Relaxed structures: AuBe on amorphous HfO2

The learned potential PET-MAD made the oxide and the electrode by melting and quenching. DFT then relaxed the atoms toward forces of 0.1 eV/Å.

A periodic stack of oxide and electrode (Au49Be48Hf42O84), relaxed in r2SCAN:
223
Lattice="10.5 0 0 0 10.5 0 0 0 27.0784" pbc="T T T"
O 9.191 3.171 0.179
Hf 4.283 5.854 0.175
Hf 5.738 0.199 0.39
O 1.592 2.267 0.864
O 7.299 9.264 0.929
Hf 7.274 7.12 1.015
O 0.499 7.816 1.161
O 9.377 0.873 1.559
O 3.778 4.362 1.644
O 0.969 4.764 1.581
O 5.903 5.77 1.563
O 3.497 6.935 1.764
O 4.923 9.545 1.892
Hf 0.146 9.72 1.918
O 2.134 9.914 1.891
O 6.308 1.222 2.121
O 8.91 6.51 2.311
Hf 2.288 3.342 2.466
Hf 0.392 6.356 2.606
Hf 3.392 8.718 2.893
O 6.846 7.678 2.966
Hf 6.977 9.683 3.014
Hf 4.634 5.548 3.147
O 9.136 8.979 3.21
Hf 9.352 2 3.33
O 3.248 1.823 3.497
O 0.245 0.351 3.654
Hf 5.269 1.862 3.677
O 0.682 3.013 3.679
O 1.566 7.646 3.7
O 5.619 3.892 3.832
O 8.053 0.706 4.073
O 2.858 4.735 4.107
O 4.504 7.29 4.229
O 8.366 3.517 4.272
Hf 8.406 7.18 4.292
O 5.445 10.399 4.329
O 10.078 5.69 4.416
O 2.692 9.718 4.69
Hf 1.703 1.114 4.863
O 7.484 8.947 5.11
O 6.868 6.116 5.246
Hf 9.351 10.067 5.256
O 10.069 1.858 5.435
O 6.116 2.033 5.527
Hf 10.051 3.95 5.526
O 10.03 8.125 5.511
Hf 6.793 3.987 5.671
Hf 1.588 8.297 5.678
O 2.407 2.598 6.056
Hf 5.141 6.993 6.148
Hf 6.287 0.034 6.193
Hf 2.788 4.698 6.156
O 2.916 6.767 6.223
O 0.763 10.246 6.192
O 4.844 4.805 6.26
O 8.582 4.371 6.769
O 8.209 0.146 6.878
O 0.892 4.715 6.943
O 5.346 8.812 6.852
Be 2.435 2.082 7.55
Be 0.996 0.038 7.701
Be 5.06 4.684 7.868
Au 4.452 1.026 8.256
Be 8.199 4.548 8.278
Be 4.96 9.289 8.321
Be 8.435 10.24 8.313
Au 6.446 2.995 8.447
Be 0.937 4.28 8.451
Au 2.587 9.189 8.578
Au 6.583 6.247 8.718
Au 0.57 1.966 8.927
Au 3.312 3.581 9.053
Au 3.867 6.464 9.075
Au 10.394 9.209 9.261
Au 7.01 8.917 9.59
Be 6.425 0.648 9.662
Au 9.757 4.139 10.155
Au 8.816 6.867 10.156
Au 8.791 0.759 10.264
Be 1.897 7.69 10.255
Be 5.051 2.434 10.492
Au 1.797 5.409 10.607
Au 4.349 8.704 10.672
Au 2.968 1.045 10.906
Be 0.643 0.365 10.981
Au 7.259 2.891 11.058
Be 1.488 2.884 11.169
Be 4.13 5.84 11.538
Be 8.127 5.117 11.711
Be 2.265 9.51 11.749
Be 10.392 6.08 11.762
Au 6.309 6.831 11.803
Au 5.604 0.568 11.888
Au 0.234 8.446 11.911
Au 3.7 3.58 12.06
Be 5.898 4.495 12.067
Au 10.061 2.094 12.357
Au 7.797 9.285 12.376
Be 8.688 7.172 12.652
Be 1.76 1.143 12.906
Au 2.974 7.342 12.893
Be 5.303 8.773 12.873
Be 9.855 10.411 12.867
Be 7.774 1.171 12.954
Au 0.971 4.359 13.102
Au 8.066 3.477 13.604
Au 3.401 9.963 13.739
Be 3.123 5.107 13.832
Be 9.421 5.384 13.828
Be 7.217 5.781 13.775
Be 4.992 6.634 13.784
Be 1.052 9.371 14.088
Be 6.964 8.058 14.262
Au 0.611 6.888 14.39
Au 4.184 1.937 14.469
Be 2.06 2.942 14.555
Au 5.431 4.411 14.554
Au 6.276 10.392 14.619
Be 6.521 2.257 14.742
Au 0.533 1.166 14.91
Au 9.11 9.461 14.869
Be 4.863 8.429 15.201
Au 10.065 3.78 15.611
Be 1.703 4.817 15.646
Be 7.706 4.508 15.733
Au 8.374 6.843 15.652
Be 2.562 0.536 15.804
Be 6.065 6.508 15.817
Be 3.583 3.742 15.939
Au 3.667 6.156 15.905
Au 2.282 8.752 16.103
Be 10.466 8.269 16.25
Be 7.351 0.961 16.429
Be 5.087 10.354 16.625
Be 1.578 2.611 16.657
Au 6.312 3.013 17
Au 9.482 0.565 17.141
Be 8.59 2.695 17.152
Au 1.152 6.418 17.342
Au 3.853 1.725 17.451
Au 7.21 9.511 17.507
Au 4.783 8.106 17.576
Be 3.312 9.925 17.9
Au 8.665 4.884 18.042
Au 2.663 4.179 18.156
Be 0.956 8.781 18.227
Au 5.777 5.484 18.338
Be 6.009 1.089 18.409
Au 9.328 7.649 18.353
Au 0.057 2.884 18.491
Au 1.416 0.518 18.624
Be 0.302 5.197 19.104
Be 7.657 6.296 19.566
Au 2.784 8.354 19.63
Be 8.11 9.202 19.633
Be 4.829 7.111 19.718
O 6.012 1.58 19.909
Hf 4.713 3.257 20.049
O 8.78 10.468 20.36
O 6.834 8.991 20.614
O 0.608 5.281 20.663
Hf 1.687 3.502 20.917
O 3.425 4.661 21.003
Hf 0.104 0.178 21.141
O 7.811 6.407 21.11
Hf 6.963 0.414 21.233
O 3.405 2.139 21.234
O 5.195 7.026 21.181
O 0.284 2.146 21.535
O 5.849 4.1 21.705
Hf 9.723 6.137 21.805
O 10.399 8.541 21.94
O 1.998 10.291 21.852
Hf 6.811 7.793 22.268
Hf 4.447 5.612 22.407
O 7.817 1.753 22.484
O 9.162 4.25 22.481
Hf 1.922 8.354 22.558
O 5.484 0.554 22.663
Hf 3.519 0.697 22.77
Hf 7.301 3.611 22.96
O 2.755 6.55 22.959
O 1.504 3.698 23.051
O 7.559 9.616 23.051
O 10.15 0.444 23.2
O 8.489 7.21 23.428
O 3.62 9.201 23.433
Hf 10.294 2.547 23.547
O 0.311 6.291 23.489
O 5.495 7.163 23.71
Hf 9.515 9.078 23.925
O 3.942 4.478 24.025
O 1.067 8.791 24.342
Hf 7.006 0.73 24.385
O 5.997 2.616 24.412
Hf 1.907 5.24 24.375
O 7.544 4.853 24.533
O 3.053 1.44 24.578
O 8.518 2.398 24.758
O 10.38 4.215 24.928
Hf 9.271 6.052 25.048
Hf 4.493 8.323 25.116
O 8.592 10.306 25.29
Hf 4.243 3.017 25.403
O 5.675 10 25.457
O 0.547 1.874 25.612
O 3.087 6.831 25.743
O 9.638 7.934 25.678
O 2.56 4.054 26.074
O 0.723 5.997 26.147
Hf 7.432 3.723 26.199
O 2.915 9.367 26.239
Hf 1.179 8.041 26.296
Hf 2.208 0.757 26.511
O 5.453 4.194 26.54
Hf 9.314 1.142 26.606
O 7.125 1.517 26.598
O 5.568 7.338 26.648
Hf 0.611 3.837 26.835
O 8.159 5.672 26.794
O 4.128 1.448 26.95
O 0.407 10.134 26.922

A periodic stack of oxide and electrode (Au49Be48Hf42O84), relaxed in r2SCAN:
223
Lattice="10.5 0 0 0 10.5 0 0 0 26.9335" pbc="T T T"
O 6.703 8.711 0.114
Hf 7.687 0.079 0.348
O 0.946 0.762 0.256
O 9.308 7.838 0.28
O 4.531 0.832 0.352
O 1.189 5.517 0.679
Hf 2.739 7.045 0.72
O 3.882 8.71 0.853
O 4.802 3.011 1.646
O 6.849 6.607 1.747
O 4.256 6.298 1.823
Hf 5.547 8.235 1.926
O 8.727 0.673 2.007
O 9.96 3.017 2.01
O 2.639 0.326 2.147
Hf 10.13 8.048 2.099
O 6.347 10.116 2.113
Hf 0.741 1.291 2.21
O 7.223 4.197 2.196
O 1.631 7.587 2.341
Hf 0.614 4.58 2.399
O 2.016 3.078 2.47
Hf 4.714 0.924 2.572
Hf 5.353 4.751 2.583
O 9.683 6.115 2.609
O 0.403 9.821 2.804
Hf 8.19 2.71 3.034
O 8.532 8.414 3.176
O 6.465 1.658 3.436
O 4.279 9.394 3.427
Hf 7.905 6.348 3.685
Hf 2.208 9.114 3.668
O 6.265 7.849 3.871
Hf 7.718 10.256 3.922
O 4.286 4.03 4.077
O 1.332 4.892 4.228
O 0.845 1.881 4.276
O 3.864 1.48 4.407
O 8.707 4.218 4.411
O 6.251 5.368 4.356
O 8.736 1.385 4.541
Hf 2.509 3.133 4.582
O 3.191 7.506 4.729
O 0.592 7.641 4.96
O 1.493 10.096 5.246
Hf 4.959 8.363 5.3
O 6.199 10.154 5.347
O 9.089 9.668 5.493
O 8.505 6.629 5.602
Hf 10.353 0.89 5.714
Hf 1.903 6.246 5.712
Hf 5.151 4.769 5.945
Hf 4.829 0.963 6.118
O 3.064 4.614 6.051
Hf 9.734 8.032 6.348
O 3.795 9.717 6.298
Hf 8.925 4.527 6.358
Be 2.313 10.135 6.545
O 5.214 2.866 6.632
O 5.081 6.78 6.597
O 9.709 2.669 6.701
O 0.188 5.513 6.732
O 7.037 4.672 7.085
Au 2.21 1.798 7.551
Be 4.514 6.836 8.041
Be 10.329 2.206 8.067
Be 4.713 2.903 8.138
Be 0.63 5.57 8.219
Au 0.617 9.888 8.198
Au 2.236 7.377 8.421
Be 7.018 4.642 8.64
Au 7.435 8.388 8.611
Au 8.582 0.477 8.711
Au 3.453 4.84 8.834
Au 4.465 0.771 8.968
Au 10.037 7.555 9.224
Au 6.7 2.31 9.598
Au 0.992 3.464 9.635
Au 9.167 4.938 9.601
Au 4.734 8.668 9.613
Be 6.514 10.268 9.689
Be 3.158 2.623 9.772
Be 8.994 2.699 9.92
Au 5.749 6.155 10.084
Be 5.059 3.872 10.303
Be 7.967 6.796 10.277
Be 1.143 5.856 10.395
Au 0.032 1.003 10.661
Au 2.481 10.142 10.664
Be 7.234 4.238 10.827
Be 1.009 8.286 11.073
Be 6.534 8.391 11.249
Au 3.034 7.076 11.266
Au 8.949 9.073 11.33
Be 9.855 6.747 11.627
Au 4.252 1.677 11.731
Be 1.858 1.971 11.701
Au 2.838 4.23 11.743
Au 6.735 0.195 12.01
Be 4.505 9.782 11.982
Au 8.489 2.456 12.166
Au 10.475 4.391 12.236
Be 0.927 10.384 12.524
Au 5.62 4.776 12.617
Be 1.311 6.321 12.636
Au 7.803 6.866 12.802
Be 6.235 2.586 12.896
Au 5.14 7.688 13.007
Be 0.125 8.249 13.153
Be 7.878 4.436 13.308
Au 2.533 8.94 13.447
Be 3.404 5.809 13.547
Au 9.3 0.172 13.563
Be 9.894 5.978 13.855
Au 1.221 1.92 14.03
Be 1.416 4.47 14.237
Au 5.096 0.912 14.318
Au 3.667 3.512 14.391
Be 9.716 3.519 14.386
Be 4.576 9.056 14.804
Be 0.704 9.74 14.781
Au 7.703 2.287 14.853
Be 6.043 4.201 14.902
Be 2.853 0.333 14.984
Be 6.381 7.315 14.982
Au 1.278 6.798 15.125
Au 9.302 8.253 15.069
Au 8.05 5.643 15.415
Au 6.89 9.616 15.432
Be 9.742 0.968 15.635
Au 4.033 6.713 15.6
Be 10.374 5.044 15.963
Be 2.624 8.744 15.957
Be 5.724 2.267 16.162
Be 4.388 4.103 16.546
Be 4.803 10.426 16.496
Be 5.891 5.681 16.633
Be 8.015 3.758 16.721
Au 10.181 2.838 16.813
Au 2.049 4.211 16.776
Be 7.79 7.806 16.836
Be 0.559 8.444 16.758
Au 1.119 0.25 16.885
Au 3.53 1.838 16.954
Be 9.193 9.857 17.099
Au 7.718 1.108 17.42
Au 5.572 8.203 17.437
Au 6.254 3.432 18.151
Au 3.795 5.708 18.295
Au 7.425 5.97 18.277
Au 3.449 9.771 18.306
Be 1.575 2.318 18.381
Au 10.351 5.391 18.355
Au 9.483 8.023 18.41
Be 7.372 9.481 18.531
Au 1.739 7.612 18.81
Be 4.233 7.713 19.311
Be 1.86 5.426 19.597
O 1.595 2.14 19.915
O 9.126 2.286 19.877
O 7.004 9.745 20.019
Hf 8.502 4.252 20.249
Hf 7.353 1.296 20.27
O 4.974 1.798 20.329
Be 6.108 5.972 20.48
Hf 3.146 0.863 20.607
O 5.055 7.35 20.693
O 5.098 4.845 20.965
O 2.001 5.148 21.117
O 7.502 5.927 21.215
O 1.031 0.029 21.304
Hf 0.042 1.87 21.348
O 7.166 3.124 21.273
Hf 5.625 9.273 21.433
O 10.119 3.998 21.463
O 3.794 9.812 21.675
Hf 3.689 6.07 21.786
O 9.847 7.076 21.819
O 8.84 0.889 21.961
Hf 5.246 3.052 21.97
O 6.285 0.623 22.131
Hf 0.406 8.875 22.227
O 3.427 2.044 22.361
Hf 0.462 5.532 22.481
O 1.874 7.39 22.523
Hf 8.049 6.904 22.941
O 6.435 8.338 23.017
O 3.988 4.41 23.125
O 0.777 2.036 23.315
O 9.154 8.894 23.32
Hf 7.585 0.99 23.622
O 9.167 5.214 23.614
O 4.174 6.973 23.601
O 6.391 2.678 23.826
O 6.606 5.466 23.792
Hf 2.583 2.848 23.989
O 1.478 4.634 23.984
O 0.993 9.404 24.1
Hf 2.47 7.866 24.518
O 8.882 2.281 24.551
Hf 7.827 4.054 24.679
O 0.457 6.898 24.739
Hf 4.781 5.333 24.871
O 8.005 7.536 25.022
Hf 5.821 8.618 25.014
O 3.896 9.224 25.146
O 6.766 10.382 25.072
O 2.403 1.177 25.2
Hf 0.257 1.39 25.282
Hf 9.849 8.556 25.265
O 3.926 3.502 25.503
Hf 0.443 5.103 25.776
O 2.985 6.249 25.765
O 0.623 3.169 25.948
O 9.317 10.431 25.93
O 5.624 6.84 25.997
O 6.334 4.436 26.159
O 8.925 5.091 26.217
O 1.65 8.537 26.487
Hf 5.299 2.629 26.734
Hf 7.535 6.543 26.784
Hf 2.792 10.348 26.813
O 7.121 1.882 26.923

A periodic stack of oxide and electrode (Au49Be48Hf42O84), relaxed in r2SCAN:
223
Lattice="10.5 0 0 0 10.5 0 0 0 26.8214" pbc="T T T"
O 1.137 0.669 0.052
Hf 1.151 4.483 0.397
O 7.827 3.225 0.628
Hf 0.456 7.797 0.707
O 9.943 5.905 0.806
Hf 6.062 9.754 0.818
O 2.003 6.296 1.086
O 7.287 5.78 1.16
O 4.778 2.964 1.28
O 10.344 3.14 1.266
O 2.089 8.997 1.44
O 3.91 0.354 1.505
Hf 10.277 1.032 1.475
O 4.6 6.295 1.492
O 7.467 8.256 1.496
O 9.993 9.402 1.593
Hf 6.592 2.094 1.786
O 2.465 3.911 1.927
Hf 8.76 4.539 1.982
O 7.48 0.25 2.059
O 5.118 8.783 2.479
O 1.538 1.129 2.58
Hf 6.225 6.945 2.594
Hf 3.495 2.204 2.784
Hf 3.268 5.542 2.954
Hf 3.239 9.402 2.998
O 8.043 2.826 3.125
Hf 8.612 9.354 3.099
O 5.448 1.573 3.41
O 10.006 5.012 3.517
O 2.697 7.469 3.488
O 9.715 0.613 3.56
O 7.38 5.428 3.553
O 9.938 7.837 3.906
O 4.303 3.884 3.969
O 7.373 8.039 4.132
O 5 6.342 4.167
O 3.412 0.563 4.273
Hf 1.109 0.892 4.54
O 1.964 2.773 4.525
O 2.06 5.352 4.641
O 1.538 9.43 4.659
O 7.424 0.071 4.9
Hf 8.342 1.987 4.913
Hf 8.713 6.488 4.924
Hf 1.313 7.413 4.974
Hf 6.25 4.505 5.077
Hf 0.209 4.17 5.242
Hf 5.285 0.763 5.333
Be 6.992 9.077 5.349
O 6.474 2.547 5.55
O 8.583 4.102 5.497
O 5.38 9.083 5.475
O 10.247 2.091 5.57
Hf 3.197 3.79 5.887
O 10.434 6.148 5.906
O 6.943 6.162 6.082
Hf 4.802 7.203 6.126
O 4.69 5.03 6.347
O 3.994 2.018 6.408
O 2.805 7.437 6.451
O 1.49 4.097 6.89
Au 8.527 8.636 7.278
Be 7.275 6.761 7.47
Be 3.997 1.427 7.86
Be 2.823 7.876 7.96
Au 6.434 0.842 8.246
Au 4.329 9.619 8.309
Be 1.439 4.282 8.392
Au 5.438 7.102 8.795
Au 2.041 0.604 8.925
Be 6.723 9.11 8.938
Au 7.95 2.923 9.075
Au 1.125 8.526 9.373
Au 9.257 10.327 9.412
Au 3.112 3.056 9.47
Au 7.861 5.686 9.498
Au 0.079 5.839 9.504
Au 0.29 2.625 9.716
Au 2.765 6.041 9.71
Be 9.347 7.945 9.717
Au 5.506 4.33 9.934
Be 3.51 8.396 10.219
Be 6.189 1.947 10.427
Be 7.419 10.399 10.831
Be 9.442 4.166 10.903
Be 8.78 1.794 10.999
Au 7.421 8.001 10.995
Au 5.142 10.187 10.999
Be 0.275 0.561 11.12
Be 3.692 4.703 11.493
Au 4.883 6.824 11.545
Be 9.181 6.448 11.631
Au 2.378 10.127 11.688
Au 4.557 2.595 12.04
Au 10.296 8.512 11.954
Au 7.333 3.489 12.123
Au 0.761 5.403 12.337
Be 6.49 1.08 12.588
Au 0.102 2.507 12.622
Au 8.697 0.164 12.807
Be 2.967 6.409 12.768
Be 4.086 8.667 12.798
Be 2.489 1.671 12.96
Be 9.17 4.643 13.05
Be 0.713 0.121 13.304
Au 7.355 6.146 13.324
Au 6.419 8.996 13.36
Be 5.439 4.368 13.596
Au 2.834 4.107 13.673
Au 4.483 0.448 13.832
Be 8.366 2.234 13.901
Au 2.053 8.165 13.91
Au 4.888 6.637 14.459
Be 1.244 2.348 14.659
Be 7.647 4.237 14.672
Au 8.94 8.386 14.744
Be 2.6 6.108 14.974
Be 8.952 6.12 14.966
Be 3.603 2.396 15.073
Au 2.148 0.218 15.228
Au 6.041 2.665 15.241
Au 10.007 3.964 15.173
Be 4.932 9.049 15.223
Au 9.867 0.714 15.331
Be 6.845 7.746 15.57
Be 0.508 9.083 15.645
Be 4.379 4.587 15.689
Au 7.096 10.385 15.719
Au 0.507 6.759 15.813
Be 2.022 4.011 15.918
Be 8.278 2.247 16.111
Be 4.663 0.634 16.314
Be 4.855 7.142 16.676
Be 0.395 2.446 16.781
Au 3.408 9.067 17.071
Be 0.903 0.215 17.365
Au 2.692 1.992 17.382
Be 4.914 2.777 17.445
Au 8.901 5.769 17.42
Au 2.833 6.28 17.37
Be 5.758 9.328 17.377
Be 6.681 1.171 17.598
Au 7.299 3.439 17.832
Au 0.865 4.485 17.9
Au 6.755 7.301 17.978
Au 0.878 8.398 18.127
Au 9.373 1.391 18.164
Au 5.145 5.004 18.277
Au 8.137 9.566 18.327
Be 3.091 4.066 18.709
Au 4.659 0.586 18.824
Be 9.374 3.779 18.83
Be 4.372 7.674 18.788
Be 0.944 2.152 18.957
Be 9.187 7.626 19.089
Be 10.201 9.956 19.334
Be 6.405 9.872 19.638
O 9.393 4.308 20.333
O 4.17 7.811 20.324
O 3.179 3.994 20.436
O 1.008 2.321 20.508
Hf 4.829 2.683 20.468
Hf 7.396 4.685 20.508
O 6.489 6.483 20.458
Hf 0.954 4.369 20.634
O 6.856 2.747 20.721
O 1.808 6.194 20.702
O 9.252 7.415 20.68
O 0.244 9.865 20.809
Hf 0.76 7.869 20.947
O 6.354 9.465 21.138
Hf 4.086 5.913 21.231
Hf 4.149 9.674 21.251
Hf 7.419 7.749 21.625
O 2.668 0.506 21.855
Hf 0.528 0.984 21.938
O 9.092 1.374 21.873
O 5.522 4.546 21.899
O 2.412 8.524 22.03
O 5.088 1.494 22.138
Hf 7.252 1.622 22.393
O 8.074 5.677 22.457
O 0.509 4.453 22.675
O 3.092 5.519 22.898
O 5.737 6.982 22.868
O 0.24 7.381 23.12
O 4.667 9.772 23.33
O 1.524 2.125 23.507
O 7.389 3.246 23.496
O 7.704 8.537 23.547
Hf 3.548 1.114 23.587
Hf 9.842 5.67 23.744
Hf 6.469 5.107 23.787
O 10.302 0.032 23.906
Hf 1.99 8.236 23.941
O 3.862 3.098 24.026
Hf 2.15 4.217 24.033
O 7.449 0.761 24.273
Hf 5.583 8.337 24.399
O 3.688 7.441 24.545
O 2.309 10.118 24.566
Hf 8.707 9.742 24.871
O 9.587 3.041 25.022
O 8.239 5.614 25.006
Hf 0.404 1.607 25.189
O 0.796 5.391 25.172
Hf 7.719 2.435 25.534
O 6.043 3.757 25.461
O 5.934 6.572 25.529
O 3.886 1.159 25.701
O 1.815 3.035 25.933
O 3.346 4.952 25.934
O 6.983 8.963 25.943
O 9.513 8.114 26.013
Hf 4.298 3.104 26.107
O 1.811 8.071 26.052
O 9.177 0.816 26.326
Hf 7.78 6.941 26.462
O 4.518 8.82 26.504
Hf 3.612 6.827 26.564
Hf 2.853 10.117 26.628
O 6.34 1.135 26.807

A periodic stack of oxide and electrode (Au49Be48Hf42O84), relaxed in r2SCAN:
223
Lattice="10.5 0 0 0 10.5 0 0 0 27.0496" pbc="T T T"
O 9.811 0.462 0.008
O 9.285 8.446 0.07
O 5.042 0.552 0.212
Hf 5.839 4.562 0.173
Hf 3.43 7.223 0.307
Hf 3.492 2.131 0.433
O 1.557 1.486 0.747
Hf 7.618 7.298 0.663
O 9.373 6.103 0.98
O 9.31 3.055 1.103
O 7.468 10.402 1.078
O 1.716 6.56 1.291
O 3.465 9 1.446
Hf 7.477 2.03 1.61
O 5.593 3.053 1.628
O 4.25 5.804 1.613
O 5.889 7.929 1.674
O 0.954 9.605 1.706
O 7.032 5.519 1.778
Hf 5.38 9.978 1.849
O 3.08 3.532 2.017
Hf 9.471 9.741 1.967
O 3.708 1.04 2.342
Hf 9.2 4.69 2.342
O 8.376 8.101 2.533
O 8.981 0.977 2.811
O 0.597 4.122 2.839
Hf 2.342 5.355 2.763
Hf 2.418 10.132 3.03
O 6.185 1.073 3.097
O 7.849 3.37 3.102
Hf 5.621 6.169 3.104
Hf 4.486 2.806 3.391
O 4.652 9.656 3.835
O 1.357 1.102 3.963
O 3.733 6.48 4.061
O 9.963 9.408 4.088
O 5.771 4.404 4.207
O 8.791 5.649 4.251
Hf 1.064 2.962 4.444
O 2.931 3.958 4.473
O 1.208 5.976 4.481
O 6.233 7.436 4.547
Hf 8.224 8.052 4.498
Hf 9.074 0.787 4.826
O 2.342 8.937 4.757
O 9.62 2.789 4.904
O 7.578 9.849 4.971
Hf 5.797 0.477 5.141
O 4.394 1.788 5.08
Hf 7.614 3.773 5.075
Hf 4.299 8.185 5.229
O 7.314 1.849 5.53
Hf 2.709 5.478 5.953
Hf 10.134 5.791 5.953
O 9.514 7.715 6.001
Hf 0.731 8.922 5.997
O 0.967 4.158 6.226
O 10.246 0.21 6.357
O 5.263 9.456 6.49
O 8.517 4.689 6.649
O 4.085 6.826 6.674
O 1.339 6.913 6.75
Be 1.134 3.549 7.645
Be 0.342 0.737 7.714
Be 5.579 9.07 7.993
Be 4.565 6.507 8.138
Au 2.566 1.891 8.171
Be 8.812 4.524 8.161
Be 1.322 6.69 8.335
Au 1.997 9.686 8.284
Au 5.584 4.478 8.665
Au 2.817 4.757 8.72
Au 6.766 7.254 8.842
Au 7.012 2.067 8.98
Au 10.053 2.773 9.058
Au 9.583 6.659 9.061
Au 4.539 0.016 9.433
Be 4.647 2.47 9.45
Be 0.483 4.889 9.437
Au 9.222 0.278 9.504
Au 2.954 7.629 9.818
Be 8.377 8.566 10.169
Au 7.893 4.442 10.317
Be 5.315 8.478 10.255
Be 0.691 0.89 10.71
Au 0.269 8.802 10.743
Be 2.661 9.789 10.771
Au 2.908 1.672 10.952
Be 2.409 5.66 11.036
Au 6.777 0.123 11.076
Be 6.492 2.563 11.162
Be 8.609 6.481 11.232
Au 1.123 3.678 11.389
Au 4.508 3.883 11.449
Au 4.519 6.614 11.825
Be 8.887 10.076 11.798
Be 6.552 5.446 11.938
Au 6.989 8.008 12.002
Be 9.43 4.375 12.101
Be 2.185 7.926 12.115
Au 0.308 6.332 12.191
Au 9.672 1.912 12.282
Be 9.394 8.132 12.721
Au 4.177 9.261 12.699
Au 1.633 10.468 12.823
Au 5.177 1.506 12.907
Be 2.861 2.713 13.085
Au 7.439 3.506 13.155
Be 7.567 1.02 13.258
Au 2.602 5.125 13.427
Be 5.05 5.226 13.718
Au 8.26 6.25 13.764
Au 9.451 10.13 14.047
Be 3.329 7.337 14.144
Be 3.393 0.789 14.392
Au 1.182 8.235 14.373
Be 7.603 8.845 14.447
Be 5.693 10.302 14.427
Au 10.436 4.474 14.455
Au 5.597 7.631 14.633
Au 1.25 1.976 14.729
Be 9.074 2.188 14.721
Be 6.601 2.34 14.993
Au 4.222 2.93 15.111
Be 9.507 7.834 15.068
Au 6.523 4.753 15.517
Be 1.412 6.193 15.54
Be 1.636 10.355 15.476
Be 7.607 0.481 15.615
Be 2.076 3.965 15.642
Au 3.829 5.663 15.846
Be 8.836 5.13 15.973
Be 7.589 7.153 16.088
Au 3.865 9.73 16.057
Be 6.316 9.293 16.281
Be 5.307 1.064 16.359
Be 0.039 3.175 16.482
Au 9.977 0.69 16.587
Be 0.333 9.022 16.693
Be 8.552 9.21 16.685
Be 4.655 7.648 16.921
Au 8.188 2.959 16.996
Au 9.82 7.03 17.182
Au 2.213 7.665 17.244
Be 5.458 4.287 17.491
Au 1.121 4.881 17.601
Au 4.069 2.535 17.924
Au 1.826 0.016 18.046
Au 7.046 0.54 18.029
Au 7.594 5.552 18.127
Au 6.59 8.124 18.219
Be 9.873 2.126 18.464
Au 4.101 5.952 18.56
Au 4.455 10.024 18.923
Au 1.551 2.729 19.282
Be 5.46 1.55 19.432
Be 8.086 3.917 19.424
O 9.397 1.395 19.718
Be 6.007 5.538 19.674
Be 3.093 1.081 20.066
O 0.452 8.825 20.187
Hf 0.367 0.205 20.493
O 5.766 2.023 20.885
O 8.056 3.551 20.86
Hf 7.755 1.418 20.96
O 1.953 6.066 21.027
O 5.997 5.592 21.208
Hf 0.326 7.263 21.335
Hf 4.004 6.206 21.366
O 4.151 8.145 21.406
O 8.75 7.48 21.543
O 6.71 10.022 21.501
O 3.401 1.004 21.628
O 3.504 4.159 21.628
Hf 1.421 4.159 21.717
O 9.153 10.488 21.756
Hf 7.94 5.52 21.943
O 10.096 5.331 21.958
Hf 4.744 9.894 21.963
O 0.996 0.472 22.412
Hf 4.644 2.727 22.425
Hf 7.832 8.88 22.706
O 0.154 2.943 22.825
O 7.876 1.785 23.001
O 1.073 7.961 22.956
O 7.135 6.921 23.33
Hf 9.843 1.16 23.444
O 4.796 0.961 23.638
O 4.041 6.453 23.607
O 3.281 9.483 23.648
Hf 2.496 0.871 23.723
O 2.977 2.804 23.717
O 8.165 4.48 23.673
O 1.626 4.972 23.678
O 5.908 9.04 23.736
O 5.642 3.702 23.812
Hf 10.122 4.652 24.196
O 8.903 9.782 24.225
Hf 2.48 7.691 24.252
Hf 7.253 2.817 24.658
O 9.98 6.591 24.776
Hf 5.817 7.103 24.839
O 0.778 0.854 24.979
Hf 3.184 4.458 25.043
O 9.361 2.556 25.071
Hf 5.028 10.255 25.289
O 6.863 0.838 25.377
O 4.218 8.305 25.738
O 3.091 0.53 25.813
O 2.24 6.203 25.836
O 1.497 8.426 26.044
O 4.605 5.804 26.087
O 6.777 8.595 26.137
Hf 8.212 10.027 26.083
O 4.551 3.313 26.232
O 0 4.611 26.213
O 7.018 6.039 26.226
O 2.102 3.31 26.277
Hf 0.223 6.671 26.562
Hf 0.14 2.648 26.709
O 7.203 3.186 26.705
Hf 1.298 10.3 26.715
